Relaxed structures from a DFT study of interstitial H in amorphous In-Ga-Zn oxide (In:Ga:Zn = 2:1:2)

They can include metastable forms and reference structures, such as a clean host or a free molecule. Learned potentials proposed many of the starting structures, and made any amorphous part.

A periodic cell (Ga14HIn28O91Zn28, charge -1), relaxed in r2SCAN:
162
Lattice="12.6937 0 0 0 12.6937 0 0 0 12.6937" pbc="T T T"
Zn 12.131 4.359 0.098
O 10.047 0.32 0.216
O 3.88 6.303 0.335
In 10.472 9.117 0.27
Zn 6.835 9.976 0.33
Ga 5.642 6.625 0.446
O 6.943 8.068 0.446
O 8.808 10.535 0.427
O 0.476 12.627 0.545
H 3.127 10.941 0.889
O 2.897 1.462 1.184
In 2.733 4.641 1.153
Ga 4.658 2.014 1.345
O 1.807 8.562 1.322
In 1.161 10.642 1.314
O 5.851 11.328 1.343
In 11.591 1.156 1.487
O 4.647 3.83 1.561
Ga 9.119 11.975 1.572
In 12.551 7.29 1.682
In 8.147 2.82 1.763
O 11.877 5.113 1.818
O 11.965 9.809 1.762
O 10.062 7.838 1.903
O 7.985 0.757 2.078
O 6.288 6.169 2.12
In 8.184 7.082 2.055
O 1.724 6.221 2.222
O 10.158 2.664 2.384
In 4.043 10.783 2.47
O 4.343 8.748 2.658
O 5.235 1.037 2.777
Ga 2.756 7.727 2.795
O 10.584 12.191 2.757
Ga 6.521 12.328 2.83
O 2.075 3.535 2.904
In 1.961 1.371 3.031
Ga 10.697 4.327 3.004
O 8.077 11.294 3.137
O 2.074 11.583 3.078
O 9.272 5.524 3.22
O 12.646 1.412 3.26
O 7.183 3.665 3.281
In 5.303 4.695 3.418
Zn 11.322 10.424 3.491
O 7.531 8.316 3.62
In 0.927 5.031 3.742
O 12.294 7.045 3.748
O 3.851 6.404 3.866
Zn 10.357 7.235 3.907
In 5.618 7.696 3.974
In 9.264 0.529 4.066
O 5.209 11.482 4.104
O 1.99 8.56 4.37
O 11.859 4.095 4.522
In 8.39 9.905 4.623
O 10.262 9.086 4.667
O 7.273 0.914 4.841
O 4.991 3.089 4.833
Zn 1.791 10.771 4.809
In 4.822 0.885 4.859
O 2.756 1.093 4.96
Zn 12.053 2.025 4.989
Zn 6.966 2.844 4.999
Zn 8.248 5.441 5.016
O 6.37 5.91 5.003
Zn 0.076 8.463 5.024
O 12.524 10.505 5.086
O 10.139 1.978 5.206
O 9.468 11.805 5.649
O 1.29 5.63 5.741
O 9.953 6.162 5.671
In 2.979 7.311 5.784
O 4.929 8.327 5.952
O 7.129 10.448 6.16
O 8.01 3.84 6.293
In 11.885 5.399 6.315
O 2.961 10.83 6.296
In 4.995 10.498 6.361
O 0.15 1.045 6.507
Ga 1.907 1.514 6.537
Zn 4.27 3.81 6.46
O 12.006 7.586 6.596
In 7.572 12.549 6.631
Ga 9.537 2.854 6.65
In 11.222 11.207 6.672
O 5.383 12.643 6.672
Zn 5.876 6.699 6.804
O 3.803 5.676 6.859
O 2.352 3.257 7.03
In 9.98 7.751 7.03
O 7.873 7.754 7.125
O 10.87 3.852 7.409
Ga 2.103 5.053 7.485
O 2.029 8.145 7.495
O 5.261 2.629 7.599
O 8.533 1.684 7.769
O 10.031 9.709 7.838
Zn 2.035 10.222 7.861
Zn 4.452 0.877 8.123
In 7.802 9.659 8.085
O 0.181 10.812 8.123
O 2.476 0.845 8.185
Zn 0.326 7.599 8.216
In 6.995 3.434 8.301
O 6.39 5.511 8.269
O 0.499 5.617 8.308
O 10.958 12.497 8.423
Zn 0.301 0.115 8.463
O 8.152 11.806 8.509
O 5.851 10.554 8.553
Zn 7.931 6.581 8.822
Ga 9.484 0.662 9.046
O 9.948 6.518 8.958
Zn 2.332 2.67 9.184
O 2.915 4.736 9.308
Zn 2.822 7.891 9.264
Zn 11.353 10.103 9.312
In 10.46 4.329 9.381
O 4.633 7.375 9.354
O 3.121 9.847 9.418
O 8.409 4.235 9.63
O 5.629 0.737 9.675
O 0.508 3.221 9.747
O 12.037 8.265 9.735
O 7.292 8.39 9.736
In 4.876 5.42 9.799
Ga 6.758 12.004 9.765
O 10.444 2.162 10.038
In 5.267 9.237 10.081
O 5.785 3.556 10.326
In 1.123 5.193 10.429
O 0.428 0.482 10.489
O 8.457 0.386 10.62
Ga 10.883 7.053 10.63
Ga 12.195 2.082 10.712
O 1.874 7.201 10.832
Ga 4.98 1.988 10.889
O 3.173 2.277 10.907
O 11.548 5.293 10.923
Zn 2.937 10.503 11.21
O 10.893 10.586 11.176
Zn 7.373 4.239 11.317
Zn 0.582 8.59 11.27
O 6.464 10.961 11.264
Zn 7.693 7.531 11.382
Zn 9.32 11.64 11.522
O 3.566 12.243 11.523
O 6.431 5.952 11.553
O 9.529 7.77 11.605
Zn 12.391 11.724 11.606
Zn 9.401 1.834 11.766
O 1.081 10.33 11.831
O 4.295 9.167 11.931
In 2.092 0.852 12.032
O 1.333 4.514 12.374
O 12.011 7.684 12.415
Zn 5.248 12.166 12.367
O 11.804 2.474 12.475
O 8.457 3.299 12.527
Zn 2.95 7.886 12.456
O 5.603 1.46 12.556

A periodic cell (Ga14HIn28O91Zn28, charge -1), relaxed in HSE06:
162
Lattice="12.6937 0 0 0 12.6937 0 0 0 12.6937" pbc="T T T"
Zn 12.162 4.361 0.097
O 10.049 0.344 0.222
In 10.48 9.111 0.282
Zn 6.856 10.001 0.331
O 3.897 6.316 0.36
Ga 5.66 6.618 0.441
O 8.83 10.553 0.433
O 6.934 8.086 0.458
O 0.485 12.619 0.535
H 3.14 10.947 0.889
O 2.906 1.44 1.219
In 2.736 4.673 1.161
O 1.814 8.554 1.334
In 1.169 10.63 1.314
O 5.855 11.341 1.341
Ga 4.658 2.022 1.355
In 11.602 1.161 1.479
O 4.622 3.833 1.587
Ga 9.132 11.991 1.578
In 12.584 7.295 1.685
In 8.186 2.823 1.787
O 11.892 5.146 1.802
O 11.969 9.817 1.757
O 10.017 7.876 1.91
O 8.016 0.768 2.105
O 6.305 6.162 2.109
In 8.164 7.108 2.069
O 10.198 2.709 2.346
O 1.736 6.23 2.25
In 4.046 10.783 2.466
O 4.335 8.761 2.693
O 5.285 1.076 2.779
Ga 2.762 7.733 2.816
O 10.584 12.202 2.766
Ga 6.527 12.337 2.82
O 2.045 3.562 2.887
In 1.96 1.432 3.042
Ga 10.718 4.362 2.983
O 8.078 11.3 3.138
O 2.077 11.516 3.076
O 12.657 1.403 3.247
O 9.286 5.545 3.202
O 7.21 3.678 3.286
In 5.329 4.699 3.413
Zn 11.318 10.417 3.489
O 7.499 8.324 3.629
O 12.283 7.062 3.733
In 0.93 5.05 3.756
O 3.867 6.404 3.875
Zn 10.351 7.259 3.9
In 5.603 7.697 3.988
In 9.26 0.493 4.088
O 5.21 11.51 4.075
O 1.989 8.53 4.399
O 11.861 4.111 4.51
In 8.36 9.906 4.616
O 10.228 9.106 4.667
In 4.821 0.874 4.837
O 4.996 3.088 4.817
Zn 1.787 10.734 4.809
O 7.288 0.908 4.855
O 2.763 1.1 4.942
Zn 12.053 2.013 4.977
Zn 6.961 2.83 4.992
Zn 8.259 5.408 4.978
O 6.381 5.912 4.99
Zn 0.075 8.438 5.044
O 12.508 10.478 5.1
O 10.142 1.962 5.191
O 1.265 5.645 5.741
O 9.945 6.165 5.667
O 9.451 11.784 5.661
In 2.991 7.314 5.806
O 4.928 8.328 5.959
O 7.11 10.443 6.157
O 8.022 3.827 6.28
In 11.867 5.393 6.304
O 2.963 10.807 6.298
Zn 4.27 3.81 6.443
In 4.986 10.495 6.402
O 0.18 1.08 6.519
Ga 1.935 1.53 6.535
Ga 9.542 2.838 6.635
O 11.973 7.569 6.61
In 7.559 12.536 6.627
In 11.183 11.135 6.669
O 5.382 12.644 6.651
Zn 5.911 6.699 6.783
O 3.791 5.68 6.867
O 2.361 3.28 6.957
In 9.955 7.72 7.045
O 7.858 7.768 7.134
O 10.851 3.861 7.407
Ga 2.094 5.041 7.472
O 2.017 8.13 7.507
O 5.299 2.655 7.587
O 8.541 1.679 7.756
O 10.01 9.677 7.846
Zn 2.014 10.21 7.859
Zn 4.498 0.905 8.111
In 7.786 9.665 8.083
O 0.152 10.807 8.115
O 2.534 0.899 8.175
Zn 0.316 7.566 8.215
In 7.017 3.449 8.284
O 6.4 5.513 8.269
O 0.502 5.597 8.308
Zn 0.228 0.125 8.424
O 10.922 12.487 8.371
O 5.839 10.538 8.547
O 8.122 11.803 8.499
Zn 7.898 6.624 8.838
Ga 9.482 0.664 9.029
O 9.908 6.502 8.968
Zn 2.323 2.651 9.212
O 2.909 4.709 9.295
Zn 2.833 7.895 9.27
Zn 11.347 10.07 9.315
In 10.442 4.316 9.378
O 4.635 7.358 9.403
O 3.127 9.846 9.401
O 8.408 4.167 9.643
O 5.632 0.744 9.692
O 12.025 8.236 9.739
O 7.29 8.411 9.747
O 0.509 3.222 9.761
In 4.863 5.398 9.758
Ga 6.763 12.016 9.777
O 10.453 2.15 10.047
In 5.263 9.235 10.079
O 5.755 3.569 10.335
In 1.128 5.188 10.419
O 0.423 0.479 10.46
O 8.473 0.361 10.603
Ga 10.863 7.037 10.623
Ga 12.202 2.075 10.72
O 1.868 7.195 10.826
Ga 4.964 1.995 10.898
O 3.158 2.27 10.946
O 11.533 5.285 10.902
Zn 2.93 10.505 11.189
O 10.916 10.584 11.174
Zn 7.356 4.232 11.32
Zn 0.563 8.563 11.28
O 6.457 10.968 11.258
Zn 7.698 7.56 11.404
Zn 9.361 11.645 11.535
O 3.545 12.243 11.531
O 6.464 5.961 11.563
O 9.539 7.789 11.601
Zn 12.432 11.709 11.586
Zn 9.36 1.825 11.747
O 1.091 10.3 11.841
O 4.285 9.175 11.908
In 2.095 0.846 12.064
O 1.355 4.567 12.373
O 12.003 7.676 12.445
Zn 5.232 12.165 12.364
O 11.881 2.469 12.488
O 8.411 3.264 12.54
Zn 2.963 7.882 12.452
O 5.578 1.462 12.558

A periodic cell (Ga14HIn28O91Zn28, charge +1), relaxed in r2SCAN:
162
Lattice="12.6937 0 0 0 12.6937 0 0 0 12.6937" pbc="T T T"
Zn 12.277 4.373 0.131
O 10.076 0.365 0.172
H 4.374 9.027 0.176
In 10.496 9.148 0.236
O 3.994 6.299 0.445
Zn 6.939 10.065 0.404
O 8.825 10.604 0.399
Ga 5.771 6.54 0.512
O 6.895 8.171 0.495
O 0.417 12.579 0.566
O 2.832 1.74 1.214
In 2.782 4.661 1.177
In 1.084 10.648 1.277
Ga 4.665 2.042 1.363
O 5.832 11.326 1.4
In 11.61 1.189 1.505
O 1.697 8.688 1.452
Ga 9.161 12.037 1.545
O 4.729 3.852 1.58
In 12.603 7.353 1.656
O 11.86 9.906 1.709
In 8.183 2.887 1.77
O 11.993 5.114 1.85
O 10.083 7.858 1.866
O 7.987 0.8 2.034
In 8.214 7.14 2.058
O 6.336 6.219 2.224
O 1.775 6.282 2.178
O 10.194 2.701 2.354
O 4.376 8.765 2.495
In 4.141 10.808 2.562
Ga 2.753 7.807 2.736
O 10.621 12.261 2.738
O 5.169 0.972 2.758
O 2.225 11.437 2.917
Ga 6.587 12.387 2.864
O 2.224 3.732 3.039
Ga 10.757 4.347 2.987
In 1.999 1.664 3.1
O 8.13 11.323 3.106
O 9.331 5.538 3.166
O 0.002 1.495 3.269
O 7.23 3.707 3.312
In 5.322 4.705 3.447
Zn 11.323 10.435 3.48
O 7.54 8.363 3.632
In 0.917 5.17 3.736
O 12.316 7.102 3.721
O 3.885 6.44 3.884
Zn 10.381 7.28 3.895
In 5.626 7.715 3.898
In 9.309 0.533 4.059
O 5.295 11.472 4.187
O 2.079 8.587 4.396
O 11.89 4.129 4.533
In 8.406 9.944 4.622
O 10.28 9.131 4.651
Zn 1.869 10.714 4.749
O 7.286 0.86 4.766
O 5.02 3.022 4.826
In 4.791 0.828 4.853
O 2.72 0.935 4.912
Zn 8.283 5.362 4.889
Zn 12.066 2.058 5.01
Zn 6.99 2.773 4.95
O 6.421 5.914 4.961
Zn 0.144 8.475 5.023
O 12.585 10.524 5.039
O 10.149 2.006 5.18
O 9.921 6.193 5.645
O 9.494 11.824 5.649
O 1.291 5.778 5.715
In 3.039 7.271 5.784
O 4.978 8.329 5.94
O 8.007 3.803 6.242
O 7.157 10.463 6.183
Zn 4.135 3.778 6.318
In 11.824 5.42 6.293
O 3.004 10.878 6.296
In 5.032 10.52 6.382
O 0.109 0.978 6.518
Ga 1.867 1.46 6.476
O 2.2 3.275 6.507
Ga 9.54 2.827 6.645
O 12.004 7.618 6.571
In 11.26 11.202 6.642
In 7.602 12.55 6.61
O 5.428 0.058 6.71
Zn 6.214 6.86 6.653
O 3.703 5.625 7.045
In 9.995 7.755 7.045
O 7.907 7.798 7.173
O 10.832 3.845 7.412
Ga 1.927 4.899 7.356
O 2.034 8.216 7.442
O 8.494 1.678 7.76
O 5.1 2.921 7.782
O 10.036 9.721 7.83
Zn 2.043 10.266 7.842
O 2.515 0.95 8.135
Zn 4.48 1.028 8.105
In 7.831 9.685 8.12
O 0.195 10.841 8.127
In 7.031 3.504 8.185
O 0.378 5.562 8.211
O 6.412 5.61 8.162
Zn 0.34 7.57 8.181
O 10.889 12.491 8.417
Zn 0.171 0.151 8.464
O 5.831 10.514 8.545
O 8.095 11.816 8.527
Zn 7.943 6.569 8.916
O 9.938 6.505 8.962
Ga 9.416 0.636 9.061
In 4.619 5.154 9.137
Zn 2.892 7.873 9.072
O 2.67 4.417 9.166
Zn 2.145 2.473 9.325
Zn 11.368 10.064 9.297
In 10.438 4.291 9.392
O 3.201 9.822 9.475
O 8.366 4.241 9.587
O 5.506 0.696 9.733
O 0.325 3.142 9.708
O 12.062 8.247 9.701
O 7.224 8.364 9.761
Ga 6.695 12.001 9.789
O 4.454 7.128 9.906
O 10.35 2.106 10.122
In 5.288 9.19 10.084
In 0.975 5.096 10.322
O 5.644 3.668 10.359
O 0.425 0.461 10.483
O 1.756 7.097 10.538
O 8.337 0.326 10.638
Ga 10.896 7.064 10.612
Ga 12.106 2.004 10.778
O 3.123 1.979 10.925
Ga 4.956 2.06 10.886
O 11.514 5.277 10.926
O 10.89 10.591 11.133
Zn 2.836 10.498 11.206
Zn 7.305 4.228 11.267
Zn 0.631 8.501 11.276
O 6.253 10.917 11.269
Zn 7.751 7.593 11.464
O 9.569 7.953 11.477
Zn 9.37 11.66 11.488
Zn 3.305 7.125 11.644
Zn 12.378 11.704 11.565
Zn 9.208 1.77 11.769
O 6.813 5.954 11.837
O 1.014 10.274 11.798
O 4.099 8.979 11.941
In 2.042 0.793 12.22
O 1.45 4.636 12.306
O 12.015 7.649 12.393
Zn 5.186 12.182 12.406
O 5.509 1.42 12.539
O 12.066 2.472 12.546
O 8.349 3.25 12.503
O 3.292 11.816 12.506

A periodic cell (Ga14HIn28O91Zn28, charge +1), relaxed in HSE06:
162
Lattice="12.6937 0 0 0 12.6937 0 0 0 12.6937" pbc="T T T"
Zn 12.301 4.353 0.137
H 4.411 9.012 0.129
O 10.074 0.382 0.18
In 10.504 9.146 0.244
O 4.021 6.282 0.407
Zn 6.943 10.093 0.411
O 8.833 10.617 0.405
Ga 5.791 6.536 0.509
O 6.874 8.195 0.51
O 0.424 12.571 0.551
In 2.782 4.701 1.177
O 2.851 1.67 1.265
In 1.078 10.638 1.273
Ga 4.664 2.047 1.392
O 5.822 11.34 1.416
In 11.613 1.189 1.496
O 1.672 8.686 1.48
Ga 9.168 12.046 1.549
O 4.687 3.853 1.621
In 12.618 7.342 1.657
O 11.849 9.933 1.693
In 8.22 2.868 1.765
O 12 5.14 1.834
O 10.046 7.888 1.869
O 8.012 0.799 2.059
In 8.197 7.162 2.072
O 6.337 6.227 2.225
O 1.789 6.295 2.197
O 10.227 2.746 2.31
O 4.364 8.764 2.528
In 4.156 10.797 2.583
O 10.618 12.269 2.74
O 5.222 1.01 2.785
Ga 2.74 7.825 2.759
O 2.235 11.376 2.908
Ga 6.598 12.397 2.878
O 2.16 3.747 2.993
Ga 10.767 4.38 2.972
In 1.983 1.704 3.115
O 8.127 11.317 3.108
O 9.342 5.565 3.169
O 0.001 1.476 3.256
O 7.244 3.708 3.276
In 5.349 4.708 3.448
Zn 11.314 10.426 3.473
O 7.511 8.361 3.647
In 0.915 5.19 3.744
O 12.307 7.109 3.711
O 3.893 6.429 3.903
Zn 10.375 7.3 3.9
In 5.61 7.704 3.908
In 9.317 0.488 4.082
O 5.291 11.492 4.189
O 2.07 8.568 4.419
O 11.888 4.149 4.525
O 10.252 9.152 4.645
In 8.379 9.938 4.617
Zn 1.856 10.689 4.746
In 4.784 0.836 4.847
O 7.312 0.846 4.768
O 5.045 3.029 4.834
O 2.726 0.968 4.902
Zn 7.011 2.757 4.902
Zn 8.294 5.362 4.881
Zn 12.074 2.049 4.997
O 6.428 5.908 4.963
Zn 0.137 8.45 5.044
O 12.567 10.499 5.048
O 10.161 1.983 5.16
O 1.278 5.79 5.714
O 9.918 6.197 5.661
O 9.478 11.794 5.66
In 3.043 7.269 5.79
O 4.97 8.331 5.937
O 8.033 3.782 6.207
O 7.139 10.466 6.175
Zn 4.163 3.8 6.322
In 11.818 5.415 6.29
O 3.004 10.863 6.29
In 5.023 10.527 6.392
O 0.149 1.047 6.539
Ga 1.905 1.499 6.486
O 2.233 3.308 6.469
Ga 9.561 2.805 6.624
Zn 6.206 6.861 6.65
O 11.968 7.607 6.589
In 11.212 11.103 6.639
In 7.592 12.544 6.605
O 5.436 0.084 6.694
O 3.703 5.643 7.049
In 9.969 7.709 7.094
O 7.887 7.817 7.188
O 10.808 3.857 7.414
Ga 1.935 4.901 7.351
O 2.022 8.203 7.44
O 8.507 1.666 7.729
O 5.139 2.987 7.816
O 10.01 9.681 7.845
Zn 2.027 10.252 7.832
O 2.594 1.006 8.117
Zn 4.541 1.073 8.111
In 7.076 3.54 8.127
In 7.808 9.702 8.111
O 0.165 10.822 8.108
O 0.378 5.541 8.198
O 6.423 5.613 8.173
Zn 0.335 7.542 8.179
Zn 0.1 0.147 8.414
O 10.848 12.464 8.359
O 5.814 10.507 8.524
O 8.062 11.818 8.518
Zn 7.889 6.639 8.937
Ga 9.415 0.635 9.037
O 9.878 6.486 8.99
In 4.625 5.126 9.133
Zn 2.899 7.866 9.063
O 2.67 4.419 9.153
Zn 2.154 2.463 9.348
Zn 11.361 10.032 9.305
In 10.405 4.281 9.392
O 3.198 9.813 9.462
O 8.354 4.139 9.602
O 0.345 3.14 9.724
O 12.047 8.213 9.704
O 5.534 0.738 9.756
O 7.219 8.404 9.784
Ga 6.709 12.034 9.812
O 4.474 7.119 9.872
O 10.37 2.091 10.104
In 5.278 9.206 10.063
In 0.978 5.086 10.314
O 0.405 0.448 10.436
O 5.563 3.72 10.455
O 1.762 7.082 10.526
O 8.365 0.309 10.618
Ga 10.878 7.046 10.619
Ga 12.12 1.993 10.77
Ga 4.939 2.079 10.92
O 11.505 5.267 10.896
O 3.108 1.962 10.958
O 10.908 10.589 11.133
Zn 2.826 10.479 11.199
Zn 7.28 4.225 11.271
Zn 0.617 8.463 11.281
O 6.243 10.936 11.261
Zn 7.758 7.645 11.496
O 9.582 7.97 11.482
Zn 9.404 11.666 11.505
Zn 12.418 11.688 11.538
Zn 3.342 7.105 11.599
Zn 9.21 1.774 11.739
O 1.019 10.238 11.805
O 6.891 5.968 11.879
O 4.11 8.971 11.908
In 2.057 0.782 12.254
O 1.461 4.656 12.303
O 12.006 7.636 12.415
Zn 5.173 12.188 12.418
O 12.09 2.455 12.539
O 8.306 3.208 12.501
O 3.287 11.807 12.478
O 5.487 1.425 12.563

A periodic cell (Ga14HIn28O91Zn28, charge +1), relaxed in r2SCAN:
162
Lattice="12.6937 0 0 0 12.6937 0 0 0 12.6937" pbc="T T T"
Zn 12.221 4.406 0.116
O 10.027 0.386 0.17
In 10.512 9.137 0.26
Zn 6.896 10.062 0.338
O 8.839 10.588 0.376
Ga 5.752 6.774 0.535
O 3.926 6.494 0.629
O 7.057 8.189 0.55
O 0.421 12.57 0.561
In 2.672 4.436 1.129
O 2.797 1.813 1.157
Ga 4.658 2.038 1.337
In 1.119 10.648 1.326
O 5.839 11.315 1.395
In 11.583 1.181 1.479
O 4.673 3.864 1.509
Ga 9.112 12.024 1.527
In 8.161 2.862 1.728
In 12.601 7.385 1.728
O 11.911 9.883 1.737
O 11.95 5.098 1.863
O 10.137 7.839 1.905
O 1.772 8.708 1.866
O 7.946 0.784 2.027
O 1.723 6.156 2.022
In 8.254 7.119 2.09
O 6.322 6.262 2.213
Ga 3.137 7.431 2.15
O 10.148 2.666 2.39
O 4.491 8.732 2.507
In 4.118 10.742 2.491
O 5.128 0.966 2.729
O 10.583 12.267 2.707
O 2.245 11.531 2.924
Ga 6.55 12.357 2.86
Ga 10.726 4.321 3.002
In 1.981 1.558 3.062
O 2.172 3.651 3.058
O 8.107 11.304 3.101
O 7.165 3.686 3.236
O 9.304 5.512 3.195
O 12.671 1.453 3.25
In 5.302 4.712 3.376
Zn 11.331 10.534 3.465
H 1.84 8.77 3.607
In 0.913 5.16 3.703
O 7.64 8.277 3.744
O 3.839 6.455 3.763
O 12.361 7.129 3.783
Zn 10.4 7.288 3.914
In 5.671 7.723 3.932
In 9.28 0.57 4.024
O 5.242 11.463 4.154
O 11.881 4.13 4.538
O 1.914 8.85 4.591
O 10.36 9.173 4.636
In 8.451 9.953 4.63
O 7.262 0.883 4.742
In 4.764 0.828 4.822
O 4.992 3.021 4.773
Zn 1.823 11.021 4.848
O 2.679 0.87 4.91
Zn 6.966 2.804 4.909
Zn 8.257 5.42 4.926
Zn 12.069 2.056 4.992
O 6.363 5.893 4.958
Zn 12.636 8.635 5.096
O 12.543 10.71 5.055
O 10.156 1.985 5.195
O 9.914 6.236 5.643
O 9.458 11.846 5.623
O 1.296 5.801 5.674
In 2.977 7.294 5.698
O 4.92 8.326 5.907
O 7.995 3.818 6.206
O 7.135 10.468 6.153
Zn 4.145 3.804 6.267
In 11.823 5.448 6.276
O 2.201 3.291 6.439
In 5.007 10.536 6.372
O 2.992 10.966 6.371
O 0.107 0.993 6.515
Ga 1.861 1.487 6.469
Ga 9.534 2.855 6.623
O 11.97 7.639 6.615
In 7.575 12.566 6.579
O 5.414 0.082 6.682
Zn 6.152 6.859 6.66
In 11.223 11.294 6.661
O 3.7 5.643 6.972
In 9.965 7.75 7.101
O 7.87 7.803 7.162
Ga 1.938 4.905 7.312
O 10.799 3.895 7.405
O 2.048 8.22 7.417
O 8.478 1.724 7.753
O 5.092 2.963 7.76
O 10.021 9.742 7.835
Zn 2.047 10.291 7.905
O 2.511 0.973 8.123
Zn 4.476 1.056 8.079
O 6.413 5.599 8.131
In 7.808 9.705 8.1
O 0.174 10.857 8.14
In 7.04 3.507 8.182
O 0.391 5.568 8.177
Zn 0.375 7.577 8.175
O 10.891 12.559 8.396
Zn 0.189 0.165 8.471
O 5.818 10.507 8.527
O 8.088 11.846 8.489
Zn 7.902 6.584 8.921
Ga 9.408 0.676 9.041
O 9.918 6.522 8.972
O 2.66 4.395 9.111
In 4.61 5.119 9.084
Zn 2.907 7.88 9.055
Zn 2.136 2.469 9.332
Zn 11.382 10.044 9.286
In 10.408 4.294 9.397
O 3.133 9.82 9.51
O 8.335 4.29 9.614
O 5.55 0.742 9.679
O 0.316 3.13 9.695
O 12.091 8.23 9.715
O 4.47 7.08 9.815
O 7.264 8.386 9.761
Ga 6.729 12.046 9.786
O 10.345 2.137 10.104
In 5.298 9.197 10.08
In 0.987 5.094 10.289
O 5.628 3.676 10.356
O 0.423 0.454 10.499
O 8.37 0.334 10.618
O 1.824 7.056 10.579
Ga 10.898 7.06 10.597
Ga 12.101 2.007 10.785
O 3.138 1.928 10.902
Ga 4.97 2.054 10.867
O 11.524 5.288 10.911
O 10.931 10.574 11.135
Zn 7.237 4.318 11.296
Zn 0.672 8.454 11.271
O 6.308 10.992 11.259
Zn 2.986 10.294 11.392
Zn 7.763 7.589 11.455
O 9.595 7.883 11.54
Zn 9.415 11.669 11.485
Zn 3.471 7.244 11.599
Zn 12.462 11.631 11.557
Zn 9.202 1.809 11.747
O 6.633 6.046 11.8
O 4.36 8.954 11.926
O 1.094 10.196 11.903
In 2.07 0.73 12.195
O 1.407 4.491 12.242
Zn 5.193 12.166 12.413
O 5.507 1.412 12.523
O 11.947 2.498 12.539
O 8.32 3.293 12.472
O 12.073 7.67 12.452
O 3.304 11.773 12.618

A periodic cell (Ga14HIn28O91Zn28, charge +1), relaxed in HSE06:
162
Lattice="12.6937 0 0 0 12.6937 0 0 0 12.6937" pbc="T T T"
Zn 12.211 4.399 0.104
O 10.039 0.406 0.206
In 10.527 9.136 0.27
Zn 6.903 10.095 0.33
O 8.853 10.614 0.378
Ga 5.769 6.776 0.53
O 0.428 12.577 0.549
O 3.941 6.512 0.612
O 7.044 8.219 0.573
In 2.661 4.46 1.126
O 2.808 1.769 1.208
In 1.117 10.632 1.329
Ga 4.654 2.042 1.381
O 5.829 11.323 1.412
In 11.594 1.182 1.489
O 4.631 3.865 1.541
Ga 9.116 12.033 1.548
In 8.193 2.842 1.73
In 12.616 7.376 1.725
O 11.907 9.903 1.734
O 11.952 5.121 1.844
O 10.111 7.865 1.908
O 1.762 8.691 1.87
O 1.728 6.158 2.021
O 7.962 0.782 2.057
In 8.247 7.133 2.088
Ga 3.141 7.428 2.139
O 6.334 6.255 2.202
O 10.183 2.708 2.345
O 4.486 8.724 2.504
In 4.13 10.723 2.516
O 10.577 12.273 2.73
O 5.164 0.986 2.766
O 2.251 11.465 2.917
Ga 6.554 12.362 2.876
O 2.121 3.674 3.029
Ga 10.735 4.349 2.986
In 1.973 1.611 3.093
O 8.104 11.297 3.107
O 12.678 1.44 3.249
O 7.165 3.674 3.202
O 9.31 5.531 3.188
In 5.318 4.706 3.374
Zn 11.313 10.519 3.467
H 1.826 8.736 3.594
In 0.902 5.18 3.702
O 3.846 6.432 3.736
O 7.621 8.26 3.744
O 12.342 7.128 3.768
Zn 10.386 7.304 3.915
In 5.663 7.691 3.903
In 9.277 0.514 4.07
O 5.234 11.465 4.155
O 11.878 4.15 4.529
O 1.9 8.807 4.576
O 10.32 9.185 4.647
In 8.414 9.936 4.621
In 4.759 0.815 4.837
O 7.279 0.858 4.763
O 5.007 3.018 4.785
Zn 1.795 10.969 4.828
O 2.689 0.907 4.903
Zn 6.973 2.775 4.865
Zn 8.26 5.417 4.907
O 6.364 5.876 4.949
Zn 12.08 2.044 4.994
Zn 12.64 8.599 5.107
O 12.516 10.671 5.063
O 10.168 1.974 5.163
O 1.287 5.809 5.662
O 9.905 6.238 5.652
In 2.976 7.278 5.684
O 9.441 11.828 5.661
O 4.9 8.293 5.832
O 7.124 10.483 6.118
O 8.014 3.792 6.168
Zn 4.173 3.811 6.283
In 11.816 5.449 6.268
In 4.975 10.479 6.331
O 2.971 10.941 6.335
O 2.233 3.315 6.422
O 0.153 1.056 6.549
Ga 1.908 1.513 6.488
Ga 9.552 2.838 6.59
Zn 6.133 6.859 6.643
O 11.93 7.629 6.627
In 7.549 12.542 6.607
O 5.413 0.088 6.683
In 11.166 11.175 6.662
O 3.705 5.654 6.96
In 9.927 7.728 7.119
O 7.844 7.816 7.164
Ga 1.949 4.912 7.303
O 10.775 3.907 7.396
O 2.039 8.194 7.403
O 8.505 1.704 7.722
O 5.139 3.021 7.807
O 9.973 9.711 7.851
Zn 2.034 10.28 7.883
O 2.612 1.019 8.111
Zn 4.561 1.081 8.107
In 7.086 3.554 8.114
O 6.424 5.611 8.143
In 7.728 9.718 8.088
O 0.134 10.831 8.112
O 0.392 5.551 8.157
Zn 0.367 7.555 8.164
O 5.672 10.191 8.313
Zn 0.12 0.147 8.421
O 10.845 12.509 8.36
O 7.949 11.826 8.542
Zn 7.839 6.683 8.931
Ga 9.469 0.749 9.022
O 9.854 6.51 8.995
Zn 2.901 7.879 9.048
O 2.669 4.41 9.098
In 4.621 5.105 9.093
Zn 2.175 2.467 9.337
Zn 11.357 10.014 9.29
In 10.371 4.318 9.377
O 3.055 9.81 9.513
O 8.322 4.163 9.628
O 5.613 0.844 9.74
O 0.372 3.137 9.7
O 12.075 8.203 9.711
O 4.47 7.068 9.795
O 7.271 8.434 9.803
In 5.272 9.194 10.033
Ga 6.884 12.268 9.991
O 10.407 2.16 10.06
In 1.001 5.088 10.282
O 0.413 0.446 10.453
O 5.52 3.765 10.494
O 8.498 0.389 10.626
O 1.824 7.042 10.579
Ga 10.882 7.049 10.595
Ga 12.154 2.016 10.764
O 3.119 1.913 10.939
Ga 4.94 2.111 10.93
O 11.518 5.283 10.874
O 10.972 10.569 11.141
O 6.306 11.059 11.24
Zn 7.225 4.312 11.304
Zn 0.658 8.43 11.269
Zn 2.978 10.287 11.383
Zn 7.778 7.646 11.491
Zn 12.524 11.618 11.529
Zn 9.51 11.702 11.528
Zn 3.495 7.245 11.572
O 9.617 7.898 11.553
Zn 9.357 1.897 11.773
O 6.705 6.065 11.83
O 4.384 8.967 11.878
O 1.1 10.165 11.929
In 2.089 0.721 12.236
O 1.4 4.476 12.243
Zn 5.164 12.174 12.442
O 11.875 2.495 12.508
O 8.316 3.279 12.483
O 12.073 7.664 12.472
O 5.483 1.42 12.56
O 3.291 11.761 12.607
